Relaxed structures from a DFT study of O on C's site at the coherent twin boundary on (111) in SiC (F-43m)

They can include metastable forms and reference structures, such as a clean host or a free molecule. Learned potentials proposed many of the starting structures, and made any amorphous part.

A guest at one site (C167OSi168), relaxed in r2SCAN:
336
Lattice="9.2414 -5.3355 0 0 10.671 0 0 0 35.2273" pbc="T T T"
C 4.622 -2.668 1.875
C 7.698 -2.665 1.863
C 3.092 -0.006 1.859
C 6.163 0.001 1.875
C 1.54 2.682 1.859
C 4.624 2.67 1.862
C 7.701 2.667 1.875
C 0 5.338 1.875
C 3.081 5.337 1.875
C 6.16 5.336 1.875
C 9.23 5.329 1.859
C 1.541 8 1.863
Si 6.162 -3.557 2.496
Si 1.54 -0.876 2.478
Si 4.623 -0.89 2.491
Si 7.703 -0.888 2.496
Si 0.011 1.773 2.478
Si 3.07 1.773 2.477
Si 6.16 1.778 2.496
Si 1.54 4.45 2.491
Si 4.619 4.447 2.496
Si 7.699 4.445 2.491
Si 0 7.116 2.496
Si 3.082 7.116 2.496
C 6.16 -3.557 4.393
C 9.2 -3.532 4.372
C 4.618 -0.887 4.394
C 7.701 -0.887 4.393
C 3.123 1.804 4.372
C 6.162 1.779 4.393
C 1.54 4.443 4.394
C 4.621 4.448 4.393
C 7.705 4.449 4.394
C 0 7.114 4.393
C 3.082 7.114 4.393
C 1.54 9.734 4.372
Si 1.541 0.89 4.545
Si 7.699 -4.44 5.012
Si 6.165 -1.78 5.012
Si 9.236 -1.778 5.012
Si 4.623 0.895 5.012
Si 7.701 0.89 5.006
Si 3.086 3.557 5.012
Si 6.158 3.556 5.012
Si 1.541 6.23 5.012
Si 4.621 6.225 5.006
Si 0.004 8.888 5.012
Si 3.077 8.888 5.013
C 7.733 -4.444 6.911
C 3.064 -1.753 6.911
C 6.161 -1.778 6.908
C 4.59 0.892 6.91
C 7.702 0.89 6.907
C 0.014 3.53 6.911
C 3.067 3.53 6.91
C 6.161 3.558 6.908
C 1.541 6.225 6.908
C 4.621 6.226 6.907
C 0.017 8.919 6.911
O 1.539 0.889 7.181
Si 4.62 -2.659 7.542
Si 7.699 -2.666 7.539
Si 6.154 -0.002 7.542
Si 4.623 2.67 7.539
Si 7.703 2.676 7.542
Si 0.007 5.331 7.542
Si 3.075 5.331 7.542
Si 6.169 5.334 7.542
Si 1.54 8.001 7.539
Si 3.127 -0.027 7.592
Si 1.54 2.722 7.592
Si 9.197 5.31 7.593
C 4.619 -2.667 9.436
C 7.701 -2.667 9.436
C 6.16 0.002 9.436
C 4.622 2.669 9.436
C 7.704 2.669 9.436
C -0.001 5.334 9.436
C 3.082 5.334 9.436
C 6.163 5.338 9.436
C 1.54 8.003 9.436
C 0.002 0.001 9.453
C 3.079 0.001 9.452
C 1.54 2.666 9.452
Si 7.694 -4.441 10.073
Si 6.159 -1.777 10.064
Si 9.234 -1.774 10.073
Si 1.541 0.89 10.088
Si 4.628 0.894 10.073
Si 7.701 0.89 10.063
Si 3.088 3.561 10.073
Si 6.163 3.559 10.064
Si 1.54 6.223 10.064
Si 4.621 6.225 10.063
Si 0.001 8.884 10.073
Si 3.08 8.885 10.073
C 6.16 -1.778 11.95
C 7.701 0.89 11.95
C 6.162 3.558 11.95
C 1.54 6.224 11.95
C 4.621 6.225 11.95
C 7.701 -4.445 11.954
C 3.08 -1.779 11.954
C 9.24 -1.778 11.954
C 1.54 0.89 11.963
C 4.621 0.891 11.954
C 3.082 3.557 11.954
C 0.001 8.892 11.954
Si 6.159 -3.555 12.582
Si 9.239 -3.555 12.587
Si 4.621 -0.889 12.582
Si 7.699 -0.888 12.582
Si 3.083 1.78 12.587
Si 6.163 1.78 12.582
Si 1.54 4.447 12.582
Si 4.623 4.447 12.582
Si 7.701 4.446 12.582
Si 0 7.112 12.582
Si 3.08 7.112 12.582
Si 1.54 9.779 12.587
C 6.16 -3.556 14.466
C 1.54 -0.89 14.469
C 4.621 -0.889 14.466
C 7.701 -0.889 14.466
C -0.001 1.779 14.469
C 3.081 1.779 14.469
C 6.161 1.779 14.466
C 1.54 4.446 14.466
C 4.621 4.447 14.466
C 7.701 4.447 14.466
C 0 7.114 14.466
C 3.08 7.114 14.466
Si 4.62 -2.667 15.096
Si 7.7 -2.667 15.096
Si 0 0 15.097
Si 3.081 0 15.097
Si 6.161 0.001 15.096
Si 1.54 2.668 15.097
Si 4.622 2.669 15.096
Si 7.702 2.668 15.096
Si 0 5.336 15.096
Si 3.081 5.336 15.096
Si 6.161 5.336 15.096
Si 1.54 8.003 15.096
C 4.62 -2.667 16.98
C 7.701 -2.667 16.98
C 0 0 16.98
C 3.081 0 16.98
C 6.161 0.001 16.98
C 1.54 2.668 16.98
C 4.621 2.668 16.98
C 7.701 2.668 16.98
C 0 5.336 16.98
C 3.08 5.336 16.98
C 6.161 5.336 16.98
C 1.54 8.003 16.98
Si 7.701 -4.446 17.61
Si 3.08 -1.778 17.61
Si 6.16 -1.778 17.609
Si 1.54 0.89 17.61
Si 4.621 0.89 17.61
Si 7.701 0.89 17.609
Si 0 3.557 17.61
Si 3.081 3.557 17.61
Si 6.161 3.558 17.609
Si 1.54 6.225 17.609
Si 4.621 6.225 17.609
Si 0 8.893 17.61
C 7.701 -4.446 19.493
C 3.08 -1.778 19.493
C 6.161 -1.778 19.493
C 1.54 0.89 19.493
C 4.621 0.89 19.493
C 7.701 0.89 19.493
C 0 3.557 19.493
C 3.08 3.557 19.493
C 6.161 3.558 19.493
C 1.54 6.225 19.493
C 4.621 6.225 19.493
C 0 8.893 19.493
Si 6.161 -3.556 20.123
Si 1.54 -0.889 20.123
Si 4.62 -0.889 20.123
Si 7.701 -0.889 20.123
Si 0 1.779 20.123
Si 3.08 1.779 20.123
Si 6.161 1.779 20.123
Si 1.54 4.447 20.123
Si 4.621 4.447 20.123
Si 7.701 4.447 20.123
Si 0 7.114 20.123
Si 3.08 7.114 20.123
C 6.161 -3.556 22.007
C 1.54 -0.889 22.007
C 4.62 -0.889 22.007
C 7.701 -0.889 22.007
C 0 1.779 22.007
C 3.08 1.779 22.007
C 6.161 1.779 22.007
C 1.54 4.447 22.007
C 4.621 4.447 22.007
C 7.701 4.447 22.007
C 0 7.115 22.007
C 3.08 7.115 22.007
Si 4.62 -2.667 22.636
Si 7.701 -2.667 22.636
Si 0 0.001 22.636
Si 3.08 0.001 22.636
Si 6.161 0.001 22.636
Si 1.54 2.668 22.636
Si 4.621 2.668 22.636
Si 7.701 2.668 22.636
Si 0 5.336 22.636
Si 3.08 5.336 22.636
Si 6.161 5.336 22.636
Si 1.54 8.004 22.636
C 4.62 -2.667 24.519
C 7.701 -2.667 24.519
C 0 0.001 24.519
C 3.08 0.001 24.519
C 6.161 0.001 24.519
C 1.54 2.668 24.519
C 4.621 2.668 24.519
C 7.701 2.668 24.519
C 0 5.336 24.519
C 3.08 5.336 24.519
C 6.161 5.336 24.519
C 1.54 8.004 24.519
Si 7.701 -4.446 25.153
Si 3.08 -1.778 25.153
Si 6.161 -1.778 25.153
Si 1.54 0.89 25.153
Si 4.621 0.89 25.153
Si 7.701 0.89 25.153
Si 0 3.558 25.153
Si 3.08 3.558 25.153
Si 6.161 3.558 25.153
Si 1.54 6.225 25.153
Si 4.621 6.225 25.153
Si 0 8.893 25.153
C 7.701 -4.445 27.042
C 3.08 -1.778 27.042
C 6.161 -1.778 27.043
C 1.54 0.89 27.042
C 4.62 0.89 27.042
C 7.701 0.89 27.042
C 0 3.558 27.042
C 3.08 3.558 27.042
C 6.161 3.558 27.043
C 1.54 6.225 27.043
C 4.621 6.225 27.042
C 0 8.893 27.042
Si 4.62 -2.667 27.67
Si 7.701 -2.667 27.67
Si 0 0.001 27.67
Si 3.08 0.001 27.67
Si 6.161 0.001 27.67
Si 1.54 2.668 27.67
Si 4.621 2.668 27.67
Si 7.701 2.668 27.67
Si 0 5.336 27.67
Si 3.08 5.336 27.67
Si 6.161 5.336 27.67
Si 1.54 8.004 27.67
C 4.62 -2.667 29.554
C 7.701 -2.667 29.554
C 0 0.001 29.553
C 3.08 0.001 29.553
C 6.161 0.001 29.554
C 1.54 2.668 29.553
C 4.621 2.669 29.554
C 7.701 2.669 29.554
C 0 5.336 29.554
C 3.08 5.336 29.554
C 6.161 5.336 29.554
C 1.54 8.004 29.554
Si 6.16 -3.556 30.183
Si 1.54 -0.888 30.183
Si 4.62 -0.888 30.183
Si 7.701 -0.888 30.183
Si 0 1.779 30.183
Si 3.08 1.779 30.183
Si 6.161 1.779 30.183
Si 1.54 4.447 30.183
Si 4.621 4.447 30.183
Si 7.701 4.447 30.183
Si 0 7.114 30.183
Si 3.081 7.114 30.183
C 6.16 -3.556 32.068
C 1.54 -0.889 32.068
C 4.62 -0.888 32.067
C 7.7 -0.888 32.068
C 0 1.779 32.068
C 3.08 1.779 32.067
C 6.162 1.78 32.068
C 1.54 4.446 32.067
C 4.622 4.448 32.068
C 7.702 4.448 32.067
C 0 7.114 32.068
C 3.081 7.114 32.068
Si 7.7 -4.444 32.695
Si 6.16 -1.777 32.696
Si 9.24 -1.778 32.695
Si 1.54 0.89 32.696
Si 4.621 0.891 32.695
Si 7.701 0.89 32.698
Si 3.082 3.558 32.695
Si 6.162 3.558 32.696
Si 1.54 6.224 32.696
Si 4.621 6.225 32.698
Si 0.001 8.892 32.695
Si 3.08 8.892 32.695
C 7.699 -4.444 34.58
C 6.158 -1.776 34.58
C 9.239 -1.777 34.58
C 1.54 0.89 34.583
C 4.623 0.892 34.579
C 7.701 0.89 34.586
C 3.083 3.558 34.579
C 6.164 3.56 34.58
C 1.54 6.222 34.58
C 4.621 6.225 34.586
C 0.001 8.891 34.58
C 3.08 8.891 34.58
Si 4.62 -2.665 35.212
Si 7.697 -2.665 35.204
Si 3.086 -0.003 35.204
Si 6.159 0 35.212
Si 1.54 2.675 35.204
Si 4.624 2.671 35.204
Si 7.702 2.67 35.212
Si 0.001 5.334 35.212
Si 3.079 5.334 35.212
Si 6.163 5.336 35.212
Si 9.236 5.333 35.203
Si 1.54 7.999 35.204

A guest at one site (C167OSi168), relaxed in r2SCAN:
336
Lattice="9.2414 -5.3355 0 0 10.671 0 0 0 35.2273" pbc="T T T"
C 4.629 -2.663 1.881
C 7.713 -2.666 1.887
C 0.007 0.004 1.883
C 3.091 0.005 1.881
C 6.17 0.004 1.88
C 1.549 2.675 1.881
C 4.634 2.676 1.874
C 7.71 2.674 1.879
C 0.008 5.341 1.881
C 3.088 5.342 1.88
C 6.17 5.341 1.879
C 1.548 8.014 1.887
Si 6.167 -3.554 2.506
Si 1.548 -0.872 2.511
Si 4.63 -0.886 2.504
Si 7.711 -0.884 2.507
Si 0.018 1.778 2.511
Si 3.093 1.787 2.493
Si 6.173 1.783 2.502
Si 1.548 4.454 2.504
Si 4.63 4.456 2.502
Si 7.708 4.451 2.505
Si 0.005 7.119 2.506
Si 3.089 7.12 2.507
C 6.168 -3.553 4.394
C 1.548 -0.872 4.418
C 4.628 -0.885 4.397
C 7.709 -0.889 4.396
C 0.019 1.777 4.417
C 3.11 1.796 4.381
C 6.174 1.784 4.391
C 1.547 4.451 4.397
C 4.631 4.456 4.391
C 7.71 4.452 4.398
C 0.006 7.119 4.394
C 3.084 7.122 4.396
Si 1.58 0.913 4.921
Si 7.703 -4.439 5.024
Si 3.084 -1.778 5.019
Si 6.172 -1.78 5.021
Si 4.641 0.898 5.012
Si 7.709 0.89 5.016
Si 0.002 3.56 5.019
Si 3.098 3.572 5.012
Si 6.165 3.56 5.018
Si 1.544 6.236 5.021
Si 4.625 6.232 5.016
Si 0.006 8.892 5.024
O 1.805 1.043 6.791
C 3.063 -1.753 6.906
C 6.158 -1.783 6.909
C 4.636 0.894 6.902
C 7.7 0.868 6.907
C 0.013 3.53 6.906
C 9.223 3.522 6.904
C 3.092 3.569 6.902
C 6.157 3.555 6.905
C 1.534 6.225 6.909
C 4.602 6.235 6.907
C 7.661 6.227 6.904
Si 4.614 -2.66 7.543
Si 7.695 -2.676 7.535
Si 3.153 -0.011 7.541
Si 6.166 -0.011 7.54
Si 1.566 2.737 7.541
Si 4.627 2.672 7.532
Si 7.686 2.654 7.545
Si 0.003 5.327 7.543
Si 3.072 5.346 7.54
Si 6.141 5.331 7.545
Si 1.529 8.003 7.535
Si 9 5.197 7.64
C 7.689 -2.678 9.43
C 3.056 0.005 9.407
C 6.148 -0.008 9.433
C 9.23 -0.011 9.433
C 1.532 2.644 9.407
C 4.614 2.664 9.427
C 7.688 2.653 9.437
C 3.067 5.329 9.433
C 6.141 5.332 9.437
C 1.524 7.999 9.43
C 4.605 8 9.433
C 9.208 5.317 9.472
Si 6.148 -1.785 10.061
Si 9.226 -1.789 10.054
Si 1.519 0.878 10.058
Si 4.612 0.889 10.056
Si 7.689 0.877 10.065
Si 9.221 3.532 10.082
Si 3.076 3.55 10.056
Si 6.153 3.553 10.062
Si 1.527 6.217 10.061
Si 4.604 6.221 10.065
Si 7.669 6.22 10.082
Si 3.064 8.886 10.054
C 6.149 -1.785 11.947
C 9.233 -1.789 11.94
C 1.528 0.883 11.944
C 4.607 0.884 11.941
C 3.068 3.549 11.941
C 6.149 3.551 11.948
C 1.528 6.219 11.947
C 3.067 8.891 11.94
C 7.69 0.88 11.951
C 9.23 3.545 11.96
C 4.607 6.221 11.951
C 7.685 6.222 11.96
Si 9.229 -3.563 12.579
Si 4.609 -0.894 12.573
Si 7.691 -0.898 12.576
Si 3.069 1.772 12.576
Si 6.149 1.772 12.576
Si 9.23 1.768 12.584
Si 1.53 4.44 12.573
Si 4.609 4.44 12.576
Si 7.688 4.439 12.581
Si 3.067 7.111 12.576
Si 6.146 7.111 12.584
Si 1.529 9.775 12.579
C 9.232 -3.562 14.463
C 4.61 -0.894 14.46
C 7.692 -0.897 14.462
C 3.071 1.774 14.461
C 6.15 1.773 14.462
C 9.231 1.771 14.467
C 1.53 4.44 14.46
C 4.61 4.441 14.462
C 7.69 4.441 14.466
C 3.069 7.111 14.462
C 6.149 7.11 14.467
C 1.53 9.777 14.463
Si 7.691 -2.674 15.093
Si 3.071 -0.004 15.092
Si 6.152 -0.006 15.091
Si 9.232 -0.007 15.093
Si 1.531 2.662 15.092
Si 4.611 2.663 15.091
Si 7.691 2.662 15.094
Si 3.07 5.331 15.091
Si 6.15 5.33 15.094
Si 9.232 5.331 15.093
Si 1.53 7.999 15.093
Si 4.609 7.999 15.093
C 7.693 -2.672 16.979
C 3.073 -0.004 16.978
C 6.153 -0.005 16.977
C 9.234 -0.005 16.979
C 1.532 2.664 16.978
C 4.613 2.664 16.978
C 7.693 2.663 16.979
C 3.072 5.332 16.977
C 6.152 5.331 16.979
C 9.233 5.331 16.979
C 1.532 7.999 16.979
C 4.612 8 16.979
Si 6.153 -1.783 17.607
Si 9.234 -1.783 17.608
Si 1.533 0.885 17.607
Si 4.613 0.885 17.607
Si 7.693 0.885 17.607
Si 3.073 3.553 17.607
Si 6.153 3.553 17.608
Si 9.233 3.553 17.608
Si 1.532 6.221 17.607
Si 4.612 6.221 17.607
Si 7.693 6.221 17.608
Si 3.072 8.889 17.608
C 6.155 -1.781 19.494
C 9.235 -1.782 19.494
C 1.534 0.886 19.493
C 4.615 0.886 19.493
C 7.695 0.886 19.493
C 3.074 3.554 19.493
C 6.155 3.554 19.494
C 9.235 3.554 19.494
C 1.534 6.222 19.494
C 4.614 6.222 19.493
C 7.695 6.222 19.494
C 3.074 8.89 19.494
Si 9.236 -3.56 20.123
Si 4.615 -0.892 20.122
Si 7.695 -0.892 20.122
Si 3.075 1.776 20.122
Si 6.155 1.776 20.122
Si 9.236 1.776 20.122
Si 1.535 4.443 20.122
Si 4.615 4.444 20.122
Si 7.695 4.443 20.123
Si 3.075 7.111 20.122
Si 6.155 7.111 20.122
Si 1.534 9.779 20.123
C 9.237 -3.559 22.009
C 4.617 -0.891 22.009
C 7.697 -0.891 22.009
C 3.077 1.777 22.009
C 6.157 1.777 22.009
C 9.237 1.777 22.009
C 1.536 4.444 22.009
C 4.617 4.445 22.009
C 7.697 4.444 22.009
C 3.076 7.112 22.009
C 6.157 7.112 22.009
C 1.536 9.78 22.009
Si 7.697 -2.669 22.637
Si 3.077 -0.002 22.637
Si 6.157 -0.002 22.637
Si 9.238 -0.002 22.637
Si 1.537 2.666 22.637
Si 4.617 2.666 22.637
Si 7.697 2.666 22.637
Si 3.077 5.334 22.637
Si 6.157 5.334 22.637
Si 9.238 5.334 22.637
Si 1.536 8.002 22.637
Si 4.617 8.002 22.637
C 7.699 -2.668 24.523
C 3.079 -0.001 24.523
C 6.159 -0.001 24.523
C 9.24 -0.001 24.523
C 1.538 2.667 24.523
C 4.619 2.667 24.523
C 7.699 2.667 24.523
C 3.079 5.335 24.523
C 6.159 5.335 24.523
C 9.24 5.335 24.523
C 1.538 8.003 24.523
C 4.619 8.003 24.523
Si 6.159 -1.779 25.156
Si 9.24 -1.779 25.156
Si 1.539 0.889 25.157
Si 4.619 0.889 25.156
Si 7.7 0.889 25.156
Si 3.079 3.557 25.156
Si 6.159 3.557 25.156
Si 9.24 3.557 25.156
Si 1.539 6.224 25.156
Si 4.619 6.224 25.156
Si 7.7 6.224 25.156
Si 3.079 8.892 25.156
C 7.702 -4.445 27.048
C 3.081 -1.778 27.048
C 6.161 -1.778 27.048
C 1.541 0.89 27.048
C 4.621 0.89 27.048
C 7.702 0.89 27.048
C 0 3.558 27.048
C 3.081 3.558 27.048
C 6.161 3.558 27.048
C 1.541 6.226 27.048
C 4.621 6.226 27.048
C 0 8.893 27.048
Si 4.621 -2.667 27.675
Si 7.702 -2.667 27.675
Si 0.001 0.001 27.675
Si 3.081 0.001 27.675
Si 6.162 0.001 27.675
Si 1.541 2.669 27.675
Si 4.621 2.669 27.675
Si 7.702 2.669 27.675
Si 0.001 5.336 27.675
Si 3.081 5.336 27.675
Si 6.162 5.336 27.675
Si 1.541 8.004 27.675
C 4.623 -2.666 29.561
C 7.704 -2.666 29.562
C 0.003 0.002 29.561
C 3.083 0.002 29.561
C 6.163 0.002 29.561
C 1.543 2.67 29.561
C 4.623 2.67 29.561
C 7.704 2.67 29.561
C 0.002 5.338 29.561
C 3.083 5.338 29.561
C 6.164 5.338 29.561
C 1.543 8.005 29.562
Si 6.164 -3.555 30.19
Si 1.543 -0.887 30.19
Si 4.624 -0.887 30.19
Si 7.704 -0.887 30.19
Si 0.003 1.781 30.19
Si 3.083 1.781 30.19
Si 6.164 1.781 30.19
Si 1.543 4.449 30.19
Si 4.623 4.449 30.19
Si 7.704 4.449 30.19
Si 0.003 7.116 30.19
Si 3.083 7.116 30.19
C 6.166 -3.554 32.077
C 1.545 -0.886 32.077
C 4.626 -0.887 32.077
C 7.706 -0.886 32.077
C 0.005 1.782 32.077
C 3.085 1.782 32.077
C 6.166 1.782 32.076
C 4.625 4.45 32.076
C 7.706 4.45 32.076
C 1.545 4.45 32.077
C 0.004 7.117 32.077
C 3.085 7.117 32.077
Si 7.707 -4.442 32.705
Si 3.085 -1.775 32.705
Si 6.167 -1.776 32.706
Si 1.545 0.893 32.705
Si 4.626 0.893 32.705
Si 7.706 0.893 32.705
Si 0.004 3.56 32.705
Si 3.086 3.561 32.705
Si 6.166 3.561 32.703
Si 1.545 6.229 32.706
Si 4.626 6.228 32.705
Si 0.006 8.896 32.705
C 7.709 -4.442 34.592
C 3.087 -1.774 34.593
C 6.169 -1.775 34.594
C 1.547 0.894 34.594
C 4.628 0.894 34.592
C 7.708 0.894 34.593
C 0.006 3.562 34.593
C 3.087 3.562 34.592
C 6.169 3.562 34.589
C 1.546 6.231 34.594
C 4.627 6.229 34.593
C 0.007 8.898 34.592
Si 4.628 -2.663 35.22
Si 7.71 -2.665 35.221
Si 0.006 0.004 35.22
Si 3.089 0.003 35.219
Si 6.167 0.003 35.22
Si 1.547 2.674 35.219
Si 4.63 2.674 35.214
Si 7.709 2.674 35.219
Si 0.007 5.34 35.22
Si 3.086 5.34 35.22
Si 6.17 5.34 35.219
Si 1.547 8.01 35.221
